Relaxed crystal structures

Cu2NiO2 (C2/c), relaxed in r2SCAN:
{"group": "C2/c", "cell": {"a": 7.476, "b": 8.284, "c": 5.257, "beta": 130.43}, "sites": [["Cu", "4a", 0, 0, 0], ["Cu", "4c", 0.25, 0.25, 0], ["Ni", "4e", 0, 0.4277, 0.25], ["O", "8f", 0.1977, 0.4192, 0.7321]]}

Ag2NiO2 (C2/m), relaxed in r2SCAN:
{"group": "C2/m", "cell": {"a": 5.083, "b": 2.839, "c": 8.652, "beta": 90.88}, "sites": [["Ag", "4i", 0.3401, 0, 0.6329], ["Ni", "2a", 0, 0, 0], ["O", "4i", 0.3411, 0, 0.888]]}
